Relaxed structures from a DFT study of these cases:
- an O vacancy with added N near the interface of amorphous Al2O3 on amorphous InGaZn4O7
- an O vacancy near the interface of amorphous Al2O3 on amorphous InGaZn4O7

They can include metastable forms and reference structures, such as a clean host or a free molecule. Learned potentials proposed many of the starting structures, and made any amorphous part.

A periodic cell (Al52Ga11In11NO154Zn44, net moment 1 μB), relaxed in r2SCAN:
273
Lattice="11 0 0 0 11 0 0 0 25.5228" pbc="T T T"
O 2.182 0.325 -0.002
Zn 3.569 4.397 0.045
Al 3.624 1.356 0.054
Zn 0.558 1.331 0.21
O 5.52 3.89 0.17
O 8.567 7.757 0.172
Al 10.688 4.58 0.35
Zn 2.252 6.973 0.379
Zn 10.522 7.907 0.438
Zn 5.092 8.639 0.381
Ga 6.65 0.505 0.511
O 7.009 9.735 0.58
In 7.568 5.819 0.665
O 3.211 8.845 0.791
Zn 8.625 2.306 1.429
O 2.996 5.603 1.44
O 6.015 7.201 1.429
O 3.958 1.877 1.71
O 10.429 1.557 1.839
O 6.878 1.369 2.12
O 7.765 3.986 2.066
O 10.857 4.473 2.14
O 0.875 7.605 2.087
In 7.753 8.455 2.122
In 5.704 3.198 2.276
Zn 4.467 6.521 2.384
Zn 1.357 5.703 2.582
O 8.699 6.602 2.564
Zn 2.365 8.9 2.634
Zn 10.733 10.896 2.809
O 9.546 9.367 2.955
O 1.681 10.68 3.039
Ga 3.054 0.953 3.057
Zn 0.34 2.779 3.168
O 4.877 4.88 3.326
Zn 10.488 7.684 3.528
In 8.95 4.821 3.641
O 3.8 7.909 3.622
O 6.956 9.585 3.654
Zn 6.322 0.62 3.846
O 2.166 2.434 3.808
O 4.414 10.981 3.815
O 5.49 2.511 4.387
O 1.957 5.463 4.444
Zn 5.264 8.962 4.442
Ga 8.655 10.018 4.604
O 10.207 3.367 4.708
In 3.435 3.845 4.669
O 10.292 0.167 4.797
Zn 5.744 5.758 4.837
O 0.931 8.372 4.841
O 9.962 6.303 5.039
Zn 2.612 7.299 5.075
Zn 1.023 10.318 5.245
O 7.569 5.018 5.275
O 7.677 0.442 5.352
O 6.363 7.391 5.567
Zn 4.324 0.551 5.687
In 0.387 4.825 5.75
O 8.932 8.64 5.797
Zn 9.449 1.585 5.908
Ga 8.137 6.864 5.917
O 4.656 4.665 6.097
O 2.47 0.262 6.165
In 6.466 3.245 6.177
O 5.062 9.768 6.207
In 10.763 7.947 6.6
O 1.855 3.59 6.654
O 3.281 7.728 6.826
Zn 6.659 10.8 6.908
O 5.423 1.466 7.039
Zn 1.55 1.663 7.01
O 8.221 2.478 7.137
Zn 5.386 8.159 7.244
O 0.596 6.168 7.427
O 0.799 9.526 7.41
Zn 2.877 9.613 7.375
O 10.736 1.503 7.579
O 8.757 6.889 7.733
Zn 4.695 5.119 7.98
O 6.264 4.04 8.207
Zn 2.37 6.801 8.218
O 6.781 9.598 8.41
Zn 9.724 2.875 8.537
Ga 1.99 3.845 8.515
O 5.605 6.759 8.531
Zn 4.257 1.194 8.568
Zn 0.077 10.853 8.607
Zn 7.012 2.349 8.781
O 2.591 2.135 8.89
Zn 7.311 5.624 8.854
Zn 10.248 5.727 8.928
O 3.874 10.306 8.911
O 3.129 5.132 9.128
In 8.375 8.507 9.173
O 8.805 4.47 9.344
O 0.409 4.017 9.405
O 9.555 10.149 9.672
O 2.35 7.748 9.838
O 5.711 1.384 9.923
O 8.581 2.038 10.062
Zn 5.713 10.227 10.051
O 10.417 7.163 10.224
O 1.19 10.987 10.226
O 7.53 7.067 10.416
Zn 5.53 7.294 10.383
In 2.859 9.617 10.671
Ga 8.58 0.368 10.806
In 2.163 1.712 10.975
Ga 1.061 7.277 11.029
Ga 8.431 3.677 11.105
Zn 3.462 5.114 11.201
O 4.774 8.854 11.24
O 6.607 3.905 11.318
O 7.221 10.302 11.296
Ga 5.438 2.452 11.389
Zn 0.405 4.407 11.364
Zn 10.826 10.021 11.376
O 3.737 3.193 11.535
Zn 8.972 6.929 11.728
O 3.469 0.31 11.815
O 9.604 4.953 11.836
O 4.924 6.158 11.911
O 1.692 5.785 12.018
O 1.178 8.819 12.026
O 0.726 2.67 12.143
O 9.781 0.401 12.19
O 9.36 8.597 12.674
Zn 6.385 5.263 12.777
O 8.467 2.623 12.854
Zn 4.731 7.851 12.971
Zn 7.73 9.582 13.012
O 5.683 1.538 13.072
Ga 10.192 1.977 13.12
Al 4.142 0.538 13.402
O 7.94 6.167 13.628
Zn 10.995 8.597 13.669
Zn 9.644 5.268 13.789
O 2.998 7.539 13.854
Zn 4.305 3.325 13.96
Al 1.975 6.089 13.988
Ga 7.116 2.428 14.107
Zn 1.583 2.69 14.139
O 6.331 8.315 14.104
O 2.706 4.455 14.201
O 0.19 6.673 14.194
O 3.237 1.71 14.256
N 6.14 4.059 14.333
O 4.224 9.99 14.331
O 0.233 1.236 14.389
O 10.521 3.721 14.383
O 7.221 10.621 14.606
O 1.231 9.613 14.823
Al 2.856 8.918 14.931
Al 7.567 7.309 14.966
Al 5.787 9.76 15.249
Al 0.375 10.996 15.543
O 7.832 1.884 15.761
O 9.059 7.823 15.824
Al 8.135 0.178 15.974
O 4.341 5.731 16.012
O 1.79 6.02 15.951
Al 0.158 6.731 16.024
O 9.724 10.423 15.956
O 4.609 3.277 16.116
Al 10.76 3.788 16.101
Al 2.941 4.49 16.107
Al 5.908 4.825 16.073
O 1.499 3.272 16.236
O 6.836 6.403 16.264
O 5.333 0.17 16.538
O 10.095 5.427 16.576
O 3.185 8.42 16.583
O 6.356 8.908 16.705
O 0.928 0.543 17.039
O 7.401 4.172 17.006
Al 9.732 8.966 16.967
Al 4.849 1.794 17.071
O 0.332 8.194 17.065
O 9.867 2.874 17.243
Al 3.534 6.513 17.42
Al 1.626 2.013 17.506
Al 7.972 2.542 17.509
Al 8.552 5.386 17.55
O 7.738 0.009 17.723
Al 6.435 7.476 17.814
Al 1.923 8.658 17.825
O 3.298 1.554 17.913
O 3.068 4.736 17.908
Al 6.077 10.255 17.973
O 6.163 2.338 18.183
O 5.04 6.56 18.448
O 7.798 6.619 18.59
O 2.432 7.207 18.628
O 9.48 9.429 18.669
O 2.22 10.048 18.829
O 1.105 2.942 18.913
O 8.784 1.908 19.086
Al 10.204 3.078 19.096
O 9.189 4.587 19.098
O 5.991 8.833 19.087
Al 8.937 0.144 19.234
Al 3.328 0.363 19.235
O 5.085 0.141 19.317
Al 2.511 4.186 19.466
Al 5.748 3.098 19.704
O 3.946 3.112 20.09
O 6.465 4.689 20.056
O 1.146 5.296 20.067
Al 5.205 5.93 20.092
O 0.738 8.417 20.143
Al 10.009 8.504 20.065
Al 8.2 5.625 20.161
O 10.677 0.258 20.258
Al 2.032 6.966 20.337
Al 1.187 10.152 20.415
O 9.367 6.986 20.482
O 3.578 5.585 20.638
Al 5.046 8.647 20.576
O 7.757 10.812 20.557
O 2.451 0.433 20.783
Al 6.103 0.347 20.851
O 10.541 3.032 20.936
O 3.315 8.342 20.984
O 5.908 2.071 21.136
O 5.863 7.162 21.197
Al 0.577 4.365 21.423
O 9.523 9.191 21.645
Al 10.748 1.432 21.668
O 5.303 9.992 21.664
Al 4.26 2.637 21.837
O 2.194 3.761 22.047
O 8.37 5.551 22.034
O 1.836 6.644 22.144
Al 9.036 7.3 22.199
Al 8.407 10.489 22.228
O 0.957 10.073 22.357
O 9.238 1.133 22.524
Al 3.29 5.337 22.511
Al 2.356 0.324 22.578
O 3.967 1.154 22.767
O 4.721 4.086 22.811
Al 2.978 8.074 22.757
O 1.071 1.618 22.936
O 6.843 0.326 23.008
O 10.791 4.813 22.965
O 7.638 7.941 23.012
Al 5.979 7.221 23.09
O 4.215 6.831 23.166
Al 8.96 4.581 23.345
O 10.443 7.498 23.286
O 7.556 3.379 23.401
Al 10.623 9.317 23.377
Al 5.075 10.575 23.39
O 3.261 9.854 23.494
Al 7.907 1.661 23.559
Al 0.825 6.358 23.665
Al 1.649 3.263 23.776
O 8.971 9.953 23.898
Al 6.042 4.217 24.001
O 2.282 5.092 24.092
O 5.757 8.872 24.098
O 6.538 5.881 24.214
O 1.945 7.869 24.235
Al 7.706 8.895 24.558
O 3.029 2.74 24.76
Al 2.127 9.576 25.02
O 5.051 0.421 25.09
O 0.4 3.159 25.111
O 9.079 4.734 25.129
O 0.303 9.546 25.091
O 8.029 1.478 25.285
O 0.347 6.147 25.433

A periodic cell (Al52Ga11In11NO154Zn44, charge +1), relaxed in r2SCAN:
273
Lattice="11 0 0 0 11 0 0 0 25.5228" pbc="T T T"
Al 3.618 1.363 0.018
Zn 3.527 4.388 0.048
Zn 0.547 1.346 0.208
O 5.497 3.914 0.185
O 8.55 7.744 0.177
Al 10.666 4.575 0.356
Zn 2.215 7.008 0.447
Zn 5.079 8.655 0.391
Ga 6.634 0.49 0.516
Zn 10.497 7.899 0.474
O 6.979 9.716 0.586
In 7.549 5.804 0.688
O 3.201 8.872 0.805
Zn 8.612 2.296 1.423
O 2.975 5.591 1.438
O 6 7.191 1.418
O 3.931 1.876 1.681
O 10.415 1.544 1.83
O 6.867 1.357 2.119
O 7.749 3.966 2.074
O 10.835 4.456 2.149
O 0.881 7.588 2.098
In 7.739 8.436 2.126
In 5.689 3.179 2.273
Zn 4.46 6.497 2.371
Zn 1.343 5.671 2.59
O 8.687 6.583 2.567
Zn 2.366 8.898 2.657
Zn 10.723 10.876 2.792
O 9.541 9.343 2.947
Ga 3.049 0.943 3.038
O 1.671 10.68 3.003
Zn 0.336 2.754 3.164
O 4.876 4.864 3.319
Zn 10.485 7.666 3.533
In 8.952 4.796 3.635
O 3.802 7.887 3.608
O 6.954 9.559 3.661
Zn 6.326 0.583 3.827
O 2.164 2.421 3.799
O 4.412 10.955 3.774
O 5.459 2.478 4.383
O 1.955 5.435 4.443
Zn 5.251 8.944 4.432
Ga 8.661 9.991 4.603
O 10.208 3.337 4.71
In 3.439 3.826 4.661
O 10.297 0.139 4.787
Zn 5.754 5.745 4.822
O 0.941 8.351 4.827
O 9.966 6.279 5.036
Zn 2.616 7.264 5.055
Zn 1.029 10.299 5.241
O 7.68 0.423 5.332
O 7.574 4.989 5.268
Zn 4.346 0.571 5.637
O 6.382 7.371 5.56
In 0.385 4.799 5.747
O 8.945 8.616 5.801
Zn 9.461 1.566 5.88
Ga 8.15 6.835 5.917
O 2.493 0.262 6.119
O 4.673 4.642 6.079
In 6.479 3.221 6.155
O 5.037 9.757 6.194
In 10.779 7.93 6.594
O 1.857 3.579 6.659
O 3.327 7.685 6.788
Zn 6.657 10.777 6.879
O 5.44 1.447 7.019
Zn 1.572 1.649 6.976
O 8.235 2.44 7.12
Zn 5.424 8.137 7.228
Zn 2.954 9.594 7.292
O 0.606 6.144 7.424
O 0.856 9.5 7.371
O 10.763 1.474 7.564
O 8.768 6.845 7.736
Zn 4.743 5.116 7.942
O 6.294 4.009 8.19
Zn 2.397 6.775 8.164
O 6.79 9.56 8.369
Zn 4.27 1.163 8.538
Zn 9.747 2.826 8.506
Ga 2.012 3.822 8.516
O 5.657 6.738 8.526
Zn 0.127 10.814 8.568
Zn 7.03 2.304 8.745
Zn 7.352 5.566 8.85
O 2.609 2.106 8.875
Zn 10.285 5.687 8.926
O 3.884 10.28 8.873
O 3.173 5.112 9.083
In 8.345 8.447 9.176
O 8.862 4.404 9.318
O 0.473 4.006 9.472
O 9.608 10.051 9.611
O 2.381 7.711 9.788
O 5.748 1.322 9.881
Zn 5.727 10.193 10.014
O 8.626 1.964 10.052
O 1.174 10.955 10.226
O 10.437 7.088 10.261
O 7.575 6.985 10.44
Zn 5.582 7.243 10.383
In 2.874 9.588 10.618
Ga 8.601 0.26 10.694
In 2.163 1.696 10.942
Ga 1.105 7.223 10.969
Ga 8.464 3.618 11.058
Zn 3.572 5.091 11.073
O 6.648 3.842 11.231
O 4.795 8.824 11.181
O 7.303 10.13 11.204
Ga 5.465 2.409 11.336
Zn 10.851 9.897 11.328
Zn 0.398 4.379 11.433
O 3.767 3.182 11.495
O 3.459 0.287 11.745
Zn 8.997 6.877 11.793
O 9.58 4.903 11.867
O 4.96 6.13 11.931
O 1.783 5.75 11.989
O 1.23 8.738 12.001
O 9.724 0.218 12.168
O 0.7 2.593 12.154
Zn 6.387 5.131 12.773
O 9.412 8.485 12.806
O 5.731 1.399 12.932
O 8.565 2.626 12.915
Zn 4.865 7.909 12.926
Ga 10.198 1.766 13.016
Zn 7.839 9.624 13.009
Al 4.141 0.582 13.312
Zn 0.098 8.5 13.685
Zn 9.284 4.843 13.819
Al 2.178 6.138 13.771
O 7.917 6.132 13.758
Zn 4.302 3.396 13.879
O 3.198 7.58 13.897
O 3.202 1.796 14.095
Ga 7.104 2.231 14.063
O 6.432 8.438 14.057
Zn 1.505 2.702 14.16
N 6.162 3.857 14.242
O 4.281 10.082 14.267
O 2.756 4.558 14.376
O 0.63 6.749 14.429
O 0.084 1.284 14.492
O 10.706 3.896 14.454
O 7.253 10.771 14.58
O 1.268 9.711 14.688
Al 2.901 9.045 14.875
Al 7.48 7.332 15.017
Al 5.815 9.858 15.209
Al 0.329 10.945 15.537
O 7.918 1.906 15.808
Al 6.394 4.761 15.804
O 9.683 10.25 15.91
Al 8.171 0.185 16.025
O 6.323 6.486 16.067
O 4.274 3.091 16.166
Al 10.81 3.828 16.165
Al 0.654 6.692 16.186
O 8.838 7.525 16.217
O 1.48 3.191 16.323
Al 2.846 4.34 16.264
O 2.33 6.1 16.351
O 5.367 0.218 16.547
O 4.774 4.456 16.506
O 3.19 8.822 16.552
O 6.383 8.942 16.65
O 7.855 4.39 16.731
O 10.517 5.491 16.79
O 0.41 8.241 17.037
Al 9.725 8.846 17.004
O 0.878 0.464 17.056
Al 4.853 1.728 17.27
O 9.97 2.88 17.303
Al 8.108 2.701 17.45
Al 8.847 5.66 17.536
Al 1.546 1.929 17.625
Al 6.266 7.445 17.717
Al 1.992 8.845 17.788
O 7.741 10.978 17.756
Al 3.286 6.242 17.871
O 3.25 1.511 17.998
Al 6.078 10.237 17.95
O 6.22 2.583 18.078
O 2.947 4.543 18.137
O 4.931 6.458 18.436
O 7.659 6.602 18.497
O 2.348 7.377 18.718
O 9.531 9.464 18.665
O 5.774 8.809 19.004
O 2.208 10.102 18.958
O 8.752 1.962 19.072
O 1.068 2.849 19.065
O 9.212 4.676 19.079
Al 8.94 0.184 19.222
Al 10.194 3.12 19.158
O 5.156 0.276 19.277
Al 3.348 0.388 19.36
Al 5.809 3.11 19.714
Al 2.469 4.07 19.77
O 6.472 4.707 20.084
O 1.065 5.369 20.088
Al 8.137 5.664 20.12
Al 5.191 5.912 20.122
Al 9.965 8.585 20.105
O 4.011 3.021 20.179
O 10.665 0.308 20.295
O 0.673 8.468 20.282
Al 1.886 7.061 20.406
O 9.224 7.088 20.425
Al 1.166 10.199 20.51
Al 4.974 8.637 20.578
O 7.792 10.788 20.555
O 3.57 5.533 20.651
Al 6.162 0.344 20.863
O 2.461 0.457 20.885
O 10.429 3.104 20.998
O 3.272 8.336 21.032
O 6.044 2.079 21.142
O 5.838 7.176 21.18
Al 0.446 4.469 21.447
O 5.276 10.011 21.613
Al 10.723 1.492 21.695
O 9.519 9.219 21.699
Al 4.428 2.578 21.888
O 2.094 3.834 21.934
O 8.391 5.567 22
O 1.814 6.653 22.179
Al 9.017 7.318 22.191
Al 8.414 10.507 22.259
O 0.928 10.13 22.441
Al 3.258 5.331 22.505
O 9.224 1.151 22.552
Al 2.348 0.354 22.665
O 4.018 1.135 22.802
O 4.707 4.072 22.823
Al 2.977 8.062 22.802
O 1.065 1.677 22.933
O 6.83 0.321 22.978
O 10.743 4.854 23.021
O 7.621 7.95 23.009
Al 5.969 7.222 23.094
O 4.211 6.804 23.167
O 10.427 7.508 23.287
O 7.519 3.395 23.405
Al 8.906 4.614 23.362
Al 10.6 9.327 23.422
Al 5.067 10.554 23.384
O 3.261 9.838 23.503
Al 7.876 1.679 23.558
Al 1.625 3.286 23.75
Al 0.803 6.369 23.702
O 8.947 9.965 23.938
Al 6.019 4.233 24.028
O 2.255 5.067 24.065
O 5.736 8.867 24.086
O 6.555 5.882 24.199
O 1.941 7.857 24.271
Al 7.693 8.884 24.57
O 3.028 2.745 24.711
Al 2.11 9.573 25.03
O 5.044 0.404 25.09
O 0.401 3.171 25.116
O 9.049 4.723 25.148
O 0.288 9.527 25.135
O 7.99 1.482 25.279
O 2.162 0.346 25.421
O 0.33 6.145 25.457

A periodic cell (Al52Ga11In11NO154Zn44, charge +1), relaxed in r2SCAN:
273
Lattice="11 0 0 0 11 0 0 0 25.5228" pbc="T T T"
O 2.179 0.318 0.024
Zn 3.566 4.39 0.048
Al 3.62 1.352 0.059
Zn 0.553 1.328 0.199
O 5.515 3.887 0.174
O 8.563 7.758 0.181
Al 10.684 4.579 0.357
Zn 2.263 6.955 0.363
Zn 10.522 7.904 0.428
Zn 5.092 8.639 0.385
Ga 6.647 0.506 0.512
O 7.004 9.734 0.588
In 7.563 5.823 0.663
O 3.209 8.835 0.794
Zn 8.618 2.314 1.42
O 2.994 5.598 1.448
O 6.016 7.204 1.446
O 3.956 1.873 1.718
O 10.423 1.56 1.837
O 6.876 1.37 2.122
O 7.759 3.994 2.066
O 0.871 7.605 2.094
In 7.751 8.461 2.126
O 10.85 4.475 2.151
In 5.703 3.198 2.273
Zn 4.464 6.515 2.386
Zn 1.354 5.706 2.581
O 8.704 6.614 2.586
Zn 2.364 8.888 2.623
Zn 10.712 10.898 2.786
O 9.543 9.366 2.972
Ga 3.049 0.952 3.056
O 1.671 10.672 3.056
Zn 0.327 2.777 3.171
O 4.867 4.873 3.336
Zn 10.478 7.668 3.516
In 8.94 4.821 3.642
O 3.8 7.906 3.631
O 6.959 9.599 3.668
Zn 6.316 0.621 3.847
O 2.153 2.424 3.819
O 4.401 10.98 3.834
O 5.499 2.498 4.385
Zn 5.269 8.952 4.434
O 1.948 5.472 4.454
Ga 8.662 10.016 4.615
O 10.19 3.365 4.718
In 3.415 3.848 4.664
O 10.292 0.171 4.796
Zn 5.731 5.757 4.842
O 0.933 8.377 4.849
O 9.949 6.314 5.055
Zn 2.615 7.306 5.086
Zn 1.054 10.332 5.15
O 7.557 5.018 5.279
O 7.687 0.45 5.369
O 6.346 7.388 5.585
Zn 4.302 0.531 5.704
In 0.373 4.829 5.751
O 8.91 8.652 5.834
Zn 9.433 1.579 5.912
Ga 8.126 6.861 5.92
O 4.646 4.647 6.099
O 2.446 0.234 6.181
In 6.452 3.24 6.164
O 5.086 9.767 6.199
O 1.831 3.579 6.649
In 10.76 7.958 6.587
O 3.286 7.744 6.848
Zn 6.659 10.802 6.912
O 5.407 1.458 7.048
Zn 1.518 1.65 6.995
O 8.196 2.473 7.147
Zn 5.36 8.175 7.256
O 0.584 6.175 7.429
Zn 2.795 9.608 7.421
O 0.778 9.483 7.494
O 10.701 1.492 7.576
O 8.723 6.865 7.743
Zn 4.675 5.105 7.976
O 6.257 4.04 8.207
Zn 2.35 6.796 8.224
O 6.734 9.574 8.416
Zn 9.713 2.876 8.546
Ga 1.974 3.829 8.509
O 5.591 6.748 8.519
Zn 4.231 1.187 8.572
Zn 0.035 10.85 8.616
Zn 6.988 2.339 8.78
O 2.551 2.106 8.871
Zn 7.296 5.621 8.852
Zn 10.235 5.729 8.92
O 3.852 10.295 8.923
O 3.111 5.121 9.116
In 8.36 8.492 9.151
O 8.786 4.472 9.347
O 0.387 4.01 9.393
O 9.505 10.146 9.678
O 5.688 1.385 9.927
O 2.35 7.721 9.86
O 8.558 2.038 10.061
Zn 5.683 10.223 10.062
O 10.396 7.152 10.237
O 1.152 10.972 10.238
O 7.507 7.069 10.409
Zn 5.505 7.284 10.377
In 2.829 9.602 10.686
Ga 8.543 0.372 10.812
In 2.133 1.7 10.965
Ga 1.044 7.258 11.037
Ga 8.402 3.673 11.106
Zn 3.443 5.102 11.207
O 4.758 8.846 11.24
O 6.579 3.904 11.314
O 7.167 10.338 11.323
Ga 5.394 2.466 11.386
Zn 0.38 4.396 11.353
Zn 10.785 10 11.377
O 3.688 3.179 11.467
Zn 8.944 6.919 11.726
O 3.442 0.299 11.821
O 9.581 4.941 11.836
O 4.913 6.155 11.902
O 1.674 5.764 12.022
O 1.148 8.809 12.024
O 0.696 2.66 12.132
O 9.747 0.385 12.193
O 9.337 8.602 12.664
O 8.448 2.61 12.85
Zn 6.353 5.25 12.794
Zn 4.724 7.843 12.977
Zn 7.703 9.589 13.018
O 5.616 1.595 13.109
Ga 10.177 1.963 13.116
Al 4.104 0.522 13.409
O 7.943 6.187 13.606
Zn 10.976 8.591 13.676
Zn 9.644 5.268 13.786
O 2.986 7.527 13.848
Al 1.967 6.068 13.982
Ga 7.121 2.466 14.127
Zn 1.556 2.712 14.127
Zn 4.349 3.239 14.097
O 6.325 8.321 14.102
O 2.731 4.431 14.197
O 0.171 6.668 14.172
O 3.195 1.696 14.268
N 6.129 4.089 14.331
O 4.208 9.982 14.34
O 0.233 1.227 14.374
O 10.511 3.713 14.382
O 7.2 10.637 14.604
O 1.221 9.603 14.822
Al 2.843 8.898 14.937
Al 7.565 7.32 14.967
Al 5.777 9.765 15.261
Al 0.367 10.992 15.539
O 7.826 1.893 15.764
O 9.076 7.816 15.807
O 1.753 5.999 15.92
O 9.711 10.42 15.945
Al 8.126 0.183 15.974
O 4.325 5.72 16.02
Al 0.125 6.735 16.008
O 4.585 3.26 16.143
Al 10.75 3.785 16.105
Al 2.906 4.502 16.11
Al 5.907 4.84 16.077
O 1.487 3.267 16.236
O 6.82 6.415 16.253
O 5.323 0.163 16.548
O 10.081 5.421 16.569
O 3.177 8.395 16.586
O 6.379 8.913 16.706
O 0.914 0.541 17.036
O 7.393 4.177 17.008
Al 9.728 8.967 16.966
Al 4.842 1.776 17.109
O 0.326 8.187 17.062
O 9.856 2.875 17.249
Al 3.551 6.519 17.433
Al 1.615 2.007 17.511
Al 7.965 2.542 17.52
Al 8.559 5.372 17.566
O 7.735 0.024 17.723
Al 6.441 7.477 17.818
Al 1.911 8.644 17.833
O 3.284 1.545 17.925
O 3.053 4.737 17.909
Al 6.083 10.255 17.983
O 6.159 2.345 18.193
O 5.051 6.548 18.451
O 7.804 6.618 18.584
O 2.431 7.194 18.633
O 9.47 9.428 18.666
O 2.216 10.04 18.827
O 1.099 2.943 18.913
O 8.778 1.911 19.097
Al 10.201 3.074 19.107
O 9.189 4.584 19.109
O 5.978 8.828 19.085
Al 8.936 0.146 19.241
Al 3.323 0.35 19.243
O 5.086 0.145 19.32
Al 2.507 4.181 19.48
Al 5.75 3.1 19.719
O 3.945 3.114 20.091
O 6.468 4.691 20.064
O 1.142 5.292 20.072
Al 5.205 5.928 20.103
O 0.73 8.412 20.133
Al 10 8.502 20.065
Al 8.197 5.624 20.172
O 10.671 0.255 20.258
Al 2.026 6.961 20.343
Al 1.18 10.146 20.417
O 9.358 6.985 20.486
O 3.575 5.583 20.641
Al 5.038 8.646 20.581
O 7.75 10.807 20.558
O 2.444 0.428 20.785
Al 6.1 0.349 20.864
O 10.541 3.027 20.944
O 3.307 8.34 20.985
O 5.904 2.073 21.147
O 5.86 7.164 21.202
Al 0.574 4.363 21.43
O 9.52 9.188 21.648
Al 10.744 1.427 21.673
O 5.292 9.992 21.666
Al 4.251 2.638 21.844
O 8.368 5.55 22.042
O 2.193 3.758 22.051
O 1.83 6.641 22.149
Al 9.031 7.299 22.205
Al 8.402 10.486 22.23
O 0.952 10.068 22.356
O 9.232 1.13 22.524
Al 3.287 5.338 22.517
Al 2.352 0.32 22.579
O 3.96 1.152 22.769
O 4.716 4.087 22.816
Al 2.971 8.075 22.759
O 1.066 1.611 22.945
O 6.836 0.324 23.005
O 10.79 4.811 22.972
O 7.633 7.939 23.019
Al 5.973 7.223 23.097
O 4.209 6.833 23.169
O 10.437 7.498 23.295
O 7.553 3.38 23.407
Al 8.958 4.578 23.351
Al 10.618 9.317 23.379
Al 5.068 10.574 23.394
O 3.253 9.854 23.501
Al 7.901 1.66 23.557
Al 0.818 6.356 23.668
Al 1.645 3.26 23.781
O 8.966 9.952 23.901
Al 6.039 4.216 24.005
O 2.281 5.091 24.099
O 5.753 8.873 24.103
O 6.529 5.882 24.224
O 1.937 7.869 24.238
Al 7.702 8.895 24.562
O 3.022 2.734 24.766
Al 2.123 9.573 25.026
O 5.047 0.419 25.095
O 0.395 3.159 25.117
O 9.075 4.734 25.136
O 0.299 9.55 25.094
O 8.024 1.477 25.284
O 0.347 6.144 25.44
